Relaxed crystal structures

Al2O3 (Cmc21), relaxed in r2SCAN:
{"group": "Cmc2_1", "cell": {"a": 9.67, "b": 5.511, "c": 4.93}, "sites": [["Al", "8b", 0.1681, 0.1607, 0.281], ["O", "8b", 0.2211, 0.1198, 0.6251], ["O", "4a", 0, 0.2191, 0.2235]]}

Al2O3 (C2/m), relaxed in r2SCAN:
{"group": "C2/m", "cell": {"a": 11.042, "b": 3.093, "c": 7.076, "beta": 123.16}, "sites": [["Al", "4i", 0.9881, 0, 0.1865], ["Al", "4i", 0.3104, 0, 0.3459], ["O", "4i", 0.1281, 0, 0.127], ["O", "4i", 0.1433, 0, 0.5054], ["O", "4i", 0.4183, 0, 0.2266]]}

Al2O3 (Pnnm), relaxed in r2SCAN:
{"group": "Pnnm", "cell": {"a": 7.141, "b": 9.337, "c": 3.066}, "sites": [["Al", "4g", 0.1969, 0.9943, 0], ["Al", "4g", 0.9952, 0.3151, 0], ["O", "4g", 0.0163, 0.1282, 0], ["O", "4g", 0.3857, 0.1381, 0], ["O", "4g", 0.7944, 0.5809, 0]]}

Al2O3 (C2/m), relaxed in r2SCAN:
{"group": "C2/m", "cell": {"a": 11.804, "b": 2.928, "c": 17.022, "beta": 113.86}, "sites": [["Al", "4i", 0.1585, 0, 0.2779], ["Al", "4i", 0.4024, 0, 0.2407], ["Al", "4i", 0.9276, 0, 0.0718], ["Al", "4i", 0.6858, 0, 0.1111], ["Al", "4i", 0.8834, 0, 0.403], ["O", "4i", 0.1696, 0, 0.038], ["O", "4i", 0.2204, 0, 0.197], ["O", "4i", 0.5174, 0, 0.0911], ["O", "4i", 0.916, 0, 0.3105], ["O", "4i", 0.8655, 0, 0.1521], ["O", "4i", 0.5731, 0, 0.2663], ["O", "4i", 0.2861, 0, 0.3795], ["O", "2c", 0, 0, 0.5]]}

Al2O3 (Cmcm), relaxed in r2SCAN:
{"group": "Cmcm", "cell": {"a": 2.929, "b": 11.828, "c": 31.353}, "sites": [["Al", "8f", 0, 0.9958, 0.1374], ["Al", "8f", 0, 0.262, 0.1197], ["Al", "8f", 0, 0.8859, 0.0357], ["Al", "8f", 0, 0.6214, 0.055], ["Al", "8f", 0, 0.6469, 0.1998], ["O", "8f", 0, 0.1474, 0.0187], ["O", "8f", 0, 0.1059, 0.0977], ["O", "8f", 0, 0.4645, 0.0452], ["O", "8f", 0, 0.7361, 0.1546], ["O", "8f", 0, 0.7767, 0.0756], ["O", "8f", 0, 0.4175, 0.1317], ["O", "8f", 0, 0.0644, 0.1874], ["O", "4c", 0, 0.6961, 0.25]]}

Al2O3 (C2/m), relaxed in r2SCAN:
{"group": "C2/m", "cell": {"a": 19.47, "b": 2.967, "c": 11.302, "beta": 126.47}, "sites": [["Al", "2a", 0, 0, 0], ["Al", "2c", 0, 0, 0.5], ["Al", "4i", 0.509, 0, 0.2485], ["Al", "4i", 0.6694, 0, 0.2788], ["Al", "4i", 0.6522, 0, 0.5589], ["O", "4i", 0.6264, 0, 0.3792], ["O", "4i", 0.9792, 0, 0.1479], ["O", "4i", 0.493, 0, 0.3851], ["O", "4i", 0.577, 0, 0.1015], ["O", "4i", 0.1225, 0, 0.5967], ["O", "4i", 0.2318, 0, 0.3261]]}

Al2O3 (C2/m), relaxed in r2SCAN:
{"group": "C2/m", "cell": {"a": 18.399, "b": 2.932, "c": 11.516, "beta": 107.68}, "sites": [["Al", "4i", 0.2755, 0, 0.1159], ["Al", "4i", 0.0935, 0, 0.9948], ["Al", "4i", 0.545, 0, 0.2103], ["Al", "4i", 0.9169, 0, 0.301], ["Al", "4i", 0.7254, 0, 0.3273], ["Al", "4i", 0.3701, 0, 0.5012], ["O", "4i", 0.3675, 0, 0.2429], ["O", "4i", 0.7389, 0, 0.184], ["O", "4i", 0.1885, 0, 0.9725], ["O", "4i", 0.5499, 0, 0.9224], ["O", "4i", 0.0853, 0, 0.1423], ["O", "4i", 0.0066, 0, 0.2855], ["O", "4i", 0.6362, 0, 0.3518], ["O", "4i", 0.9083, 0, 0.4547], ["O", "4i", 0.273, 0, 0.4035]]}

Al2O3 (Cm), relaxed in r2SCAN:
{"group": "Cm", "cell": {"a": 11.9, "b": 2.888, "c": 15.154, "beta": 92.89}, "sites": [["Al", "2a", 0.0184, 0, 0.2857], ["Al", "2a", 0.9854, 0, 0.7145], ["Al", "2a", 0.2819, 0, 0.2473], ["Al", "2a", 0.7223, 0, 0.7533], ["Al", "2a", 0.8925, 0, 0.0738], ["Al", "2a", 0.1108, 0, 0.926], ["Al", "2a", 0.6311, 0, 0.1147], ["Al", "2a", 0.3732, 0, 0.886], ["Al", "2a", 0.6876, 0, 0.4179], ["Al", "2a", 0.3263, 0, 0.5865], ["O", "2a", 0.1527, 0, 0.0375], ["O", "2a", 0.8517, 0, 0.9601], ["O", "2a", 0.1216, 0, 0.2014], ["O", "2a", 0.8815, 0, 0.7959], ["O", "2a", 0.4738, 0, 0.0909], ["O", "2a", 0.5305, 0, 0.9032], ["O", "2a", 0.7606, 0, 0.319], ["O", "2a", 0.245, 0, 0.6796], ["O", "2a", 0.7889, 0, 0.1548], ["O", "2a", 0.2138, 0, 0.8423], ["O", "2a", 0.438, 0, 0.2697], ["O", "2a", 0.5658, 0, 0.7238], ["O", "2a", 0.0903, 0, 0.3888], ["O", "2a", 0.9112, 0, 0.6084], ["O", "2a", 0.2535, 0, 0.4862]]}

Al2O3 (Pmc21), relaxed in r2SCAN:
{"group": "Pmc2_1", "cell": {"a": 2.811, "b": 4.799, "c": 8.778}, "sites": [["Al", "2a", 0, 0.6478, 0], ["Al", "2b", 0.5, 0.1291, 0.1846], ["O", "2a", 0, -0.0728, 0.1416], ["O", "2b", 0.5, 0.4293, 0.0716], ["O", "2b", 0.5, 0.2294, 0.3755]]}

Al2O3 (Cm), relaxed in r2SCAN:
{"group": "Cm", "cell": {"a": 11.87, "b": 2.894, "c": 20.695, "beta": 95.86}, "sites": [["Al", "2a", 0.2984, 0, 0.6959], ["Al", "2a", 0.9663, 0, 0.7901], ["Al", "2a", 0.706, 0, 0.8187], ["Al", "2a", 0.3655, 0, 0.9164], ["Al", "2a", 0.1059, 0, 0.946], ["Al", "2a", 0.8975, 0, 0.0544], ["Al", "2a", 0.6385, 0, 0.0844], ["Al", "2a", 0.2978, 0, 0.1811], ["Al", "2a", 0.038, 0, 0.2106], ["Al", "2a", 0.8296, 0, 0.3191], ["Al", "2a", 0.5709, 0, 0.3491], ["Al", "2a", 0.2303, 0, 0.4467], ["Al", "2a", 0.9694, 0, 0.475], ["Al", "2a", 0.6472, 0, 0.5721], ["O", "2a", 0.8849, 0, 0.7123], ["O", "2a", 0.2239, 0, 0.7649], ["O", "2a", 0.5473, 0, 0.7974], ["O", "2a", 0.8682, 0, 0.8504], ["O", "2a", 0.2033, 0, 0.8845], ["O", "2a", 0.5242, 0, 0.9296], ["O", "2a", 0.8486, 0, 0.971], ["O", "2a", 0.1548, 0, 0.0282], ["O", "2a", 0.48, 0, 0.0668], ["O", "2a", 0.7984, 0, 0.1139], ["O", "2a", 0.1366, 0, 0.1495], ["O", "2a", 0.456, 0, 0.195], ["O", "2a", 0.7813, 0, 0.2355], ["O", "2a", 0.0876, 0, 0.2927], ["O", "2a", 0.4119, 0, 0.3321], ["O", "2a", 0.7316, 0, 0.379], ["O", "2a", 0.0673, 0, 0.4132], ["O", "2a", 0.3881, 0, 0.4636], ["O", "2a", 0.7139, 0, 0.4995], ["O", "2a", 0.0481, 0, 0.5511], ["O", "2a", 0.2181, 0, 0.6226]]}

Al2O3 (Cm), relaxed in r2SCAN:
{"group": "Cm", "cell": {"a": 11.855, "b": 2.898, "c": 26.266, "beta": 97.58}, "sites": [["Al", "2a", 0.2821, 0, 0.7595], ["Al", "2a", 0.9551, 0, 0.834], ["Al", "2a", 0.6964, 0, 0.8567], ["Al", "2a", 0.361, 0, 0.9339], ["Al", "2a", 0.1031, 0, 0.9574], ["Al", "2a", 0.9002, 0, 0.0431], ["Al", "2a", 0.6427, 0, 0.0668], ["Al", "2a", 0.3071, 0, 0.1433], ["Al", "2a", 0.049, 0, 0.1667], ["Al", "2a", 0.8466, 0, 0.2524], ["Al", "2a", 0.5891, 0, 0.2761], ["Al", "2a", 0.2535, 0, 0.3526], ["Al", "2a", 0.9954, 0, 0.3759], ["Al", "2a", 0.7925, 0, 0.4617], ["Al", "2a", 0.5353, 0, 0.4855], ["Al", "2a", 0.1998, 0, 0.5626], ["Al", "2a", 0.9404, 0, 0.5851], ["Al", "2a", 0.6233, 0, 0.6617], ["O", "2a", 0.8695, 0, 0.7726], ["O", "2a", 0.2117, 0, 0.8143], ["O", "2a", 0.5365, 0, 0.84], ["O", "2a", 0.8604, 0, 0.8819], ["O", "2a", 0.1972, 0, 0.9089], ["O", "2a", 0.5206, 0, 0.9446], ["O", "2a", 0.847, 0, 0.9772], ["O", "2a", 0.1562, 0, 0.0225], ["O", "2a", 0.4833, 0, 0.0531], ["O", "2a", 0.8044, 0, 0.0903], ["O", "2a", 0.1443, 0, 0.1185], ["O", "2a", 0.4662, 0, 0.1546], ["O", "2a", 0.7933, 0, 0.1864], ["O", "2a", 0.1027, 0, 0.2318], ["O", "2a", 0.4296, 0, 0.2624], ["O", "2a", 0.7508, 0, 0.2996], ["O", "2a", 0.0907, 0, 0.3277], ["O", "2a", 0.4125, 0, 0.3639], ["O", "2a", 0.7398, 0, 0.3957], ["O", "2a", 0.0492, 0, 0.441], ["O", "2a", 0.3753, 0, 0.4723], ["O", "2a", 0.6977, 0, 0.5092], ["O", "2a", 0.0351, 0, 0.5363], ["O", "2a", 0.3586, 0, 0.5762], ["O", "2a", 0.6862, 0, 0.6045], ["O", "2a", 0.0231, 0, 0.6454], ["O", "2a", 0.1974, 0, 0.7018]]}

Al2O3 (Cm), relaxed in HSE06:
{"group": "Cm", "cell": {"a": 11.852, "b": 2.895, "c": 26.265, "beta": 97.68}, "sites": [["Al", "2a", 0.2821, 0, 0.7595], ["Al", "2a", 0.9553, 0, 0.8341], ["Al", "2a", 0.6968, 0, 0.8566], ["Al", "2a", 0.3615, 0, 0.9338], ["Al", "2a", 0.1035, 0, 0.9572], ["Al", "2a", 0.9011, 0, 0.0429], ["Al", "2a", 0.6435, 0, 0.0666], ["Al", "2a", 0.3082, 0, 0.1429], ["Al", "2a", 0.05, 0, 0.1663], ["Al", "2a", 0.8481, 0, 0.2519], ["Al", "2a", 0.5905, 0, 0.2756], ["Al", "2a", 0.2553, 0, 0.352], ["Al", "2a", 0.997, 0, 0.3753], ["Al", "2a", 0.7946, 0, 0.461], ["Al", "2a", 0.5374, 0, 0.4848], ["Al", "2a", 0.2021, 0, 0.5619], ["Al", "2a", 0.9428, 0, 0.5842], ["Al", "2a", 0.6257, 0, 0.6609], ["O", "2a", 0.8694, 0, 0.7727], ["O", "2a", 0.2117, 0, 0.8142], ["O", "2a", 0.5366, 0, 0.8399], ["O", "2a", 0.8607, 0, 0.8818], ["O", "2a", 0.1977, 0, 0.9087], ["O", "2a", 0.5211, 0, 0.9444], ["O", "2a", 0.8478, 0, 0.977], ["O", "2a", 0.1566, 0, 0.0223], ["O", "2a", 0.484, 0, 0.0529], ["O", "2a", 0.8052, 0, 0.09], ["O", "2a", 0.1454, 0, 0.1182], ["O", "2a", 0.4674, 0, 0.1541], ["O", "2a", 0.7948, 0, 0.186], ["O", "2a", 0.1038, 0, 0.2314], ["O", "2a", 0.431, 0, 0.262], ["O", "2a", 0.7522, 0, 0.299], ["O", "2a", 0.0924, 0, 0.3272], ["O", "2a", 0.4144, 0, 0.3632], ["O", "2a", 0.742, 0, 0.3951], ["O", "2a", 0.0509, 0, 0.4403], ["O", "2a", 0.3773, 0, 0.4716], ["O", "2a", 0.6998, 0, 0.5085], ["O", "2a", 0.0375, 0, 0.5355], ["O", "2a", 0.361, 0, 0.5755], ["O", "2a", 0.6888, 0, 0.6038], ["O", "2a", 0.0258, 0, 0.6444], ["O", "2a", 0.1986, 0, 0.7015]]}

Al2O3 (Pbam), relaxed in r2SCAN:
{"group": "Pbam", "cell": {"a": 8.813, "b": 9.703, "c": 2.816}, "sites": [["Al", "4g", 0.7698, 0.925, 0], ["Al", "4h", 0.0623, 0.8123, 0.5], ["O", "4g", 0.9453, 0.823, 0], ["O", "4h", 0.8158, 0.0445, 0.5], ["O", "4h", 0.6656, 0.8409, 0.5]]}

Al2O3 (Cm), relaxed in r2SCAN:
{"group": "Cm", "cell": {"a": 11.862, "b": 2.896, "c": 46.953, "beta": 96.82}, "sites": [["Al", "2a", 0.2892, 0, 0.8657], ["Al", "2a", 0.96, 0, 0.9073], ["Al", "2a", 0.7005, 0, 0.92], ["Al", "2a", 0.3628, 0, 0.9631], ["Al", "2a", 0.1042, 0, 0.9762], ["Al", "2a", 0.8988, 0, 0.0241], ["Al", "2a", 0.6406, 0, 0.0373], ["Al", "2a", 0.3028, 0, 0.08], ["Al", "2a", 0.0439, 0, 0.0931], ["Al", "2a", 0.8391, 0, 0.1409], ["Al", "2a", 0.5809, 0, 0.1541], ["Al", "2a", 0.2431, 0, 0.1969], ["Al", "2a", 0.9842, 0, 0.2099], ["Al", "2a", 0.7789, 0, 0.2578], ["Al", "2a", 0.521, 0, 0.2711], ["Al", "2a", 0.1833, 0, 0.3141], ["Al", "2a", 0.9232, 0, 0.3267], ["Al", "2a", 0.6039, 0, 0.3695], ["Al", "2a", 0.2596, 0, 0.4241], ["Al", "2a", 0.9304, 0, 0.4657], ["Al", "2a", 0.671, 0, 0.4783], ["Al", "2a", 0.3333, 0, 0.5215], ["Al", "2a", 0.0747, 0, 0.5345], ["Al", "2a", 0.8693, 0, 0.5824], ["Al", "2a", 0.6111, 0, 0.5957], ["Al", "2a", 0.2733, 0, 0.6384], ["Al", "2a", 0.0144, 0, 0.6514], ["Al", "2a", 0.809, 0, 0.6993], ["Al", "2a", 0.5512, 0, 0.7126], ["Al", "2a", 0.2134, 0, 0.7557], ["Al", "2a", 0.9533, 0, 0.7682], ["Al", "2a", 0.634, 0, 0.811], ["O", "2a", 0.8762, 0, 0.873], ["O", "2a", 0.2169, 0, 0.8962], ["O", "2a", 0.5412, 0, 0.9106], ["O", "2a", 0.8637, 0, 0.934], ["O", "2a", 0.1998, 0, 0.9491], ["O", "2a", 0.522, 0, 0.969], ["O", "2a", 0.8475, 0, 0.9873], ["O", "2a", 0.1554, 0, 0.0125], ["O", "2a", 0.4816, 0, 0.0296], ["O", "2a", 0.8016, 0, 0.0504], ["O", "2a", 0.1407, 0, 0.0661], ["O", "2a", 0.4615, 0, 0.0862], ["O", "2a", 0.7878, 0, 0.1041], ["O", "2a", 0.0958, 0, 0.1294], ["O", "2a", 0.4219, 0, 0.1465], ["O", "2a", 0.7418, 0, 0.1672], ["O", "2a", 0.081, 0, 0.1829], ["O", "2a", 0.4017, 0, 0.2031], ["O", "2a", 0.7281, 0, 0.2209], ["O", "2a", 0.0361, 0, 0.2462], ["O", "2a", 0.3615, 0, 0.2636], ["O", "2a", 0.6826, 0, 0.2843], ["O", "2a", 0.0193, 0, 0.2994], ["O", "2a", 0.3416, 0, 0.3217], ["O", "2a", 0.6685, 0, 0.3375], ["O", "2a", 0.0042, 0, 0.3603], ["O", "2a", 0.1766, 0, 0.3918], ["O", "2a", 0.8466, 0, 0.4314], ["O", "2a", 0.1874, 0, 0.4546], ["O", "2a", 0.5116, 0, 0.469], ["O", "2a", 0.8342, 0, 0.4924], ["O", "2a", 0.1702, 0, 0.5074], ["O", "2a", 0.4925, 0, 0.5274], ["O", "2a", 0.818, 0, 0.5456], ["O", "2a", 0.1259, 0, 0.5709], ["O", "2a", 0.4521, 0, 0.588], ["O", "2a", 0.772, 0, 0.6088], ["O", "2a", 0.1112, 0, 0.6245], ["O", "2a", 0.4319, 0, 0.6446], ["O", "2a", 0.7583, 0, 0.6624], ["O", "2a", 0.0663, 0, 0.6877], ["O", "2a", 0.3916, 0, 0.7052], ["O", "2a", 0.7128, 0, 0.7258], ["O", "2a", 0.0495, 0, 0.7409], ["O", "2a", 0.3717, 0, 0.7632], ["O", "2a", 0.6986, 0, 0.779], ["O", "2a", 0.0342, 0, 0.8018], ["O", "2a", 0.2066, 0, 0.8334]]}
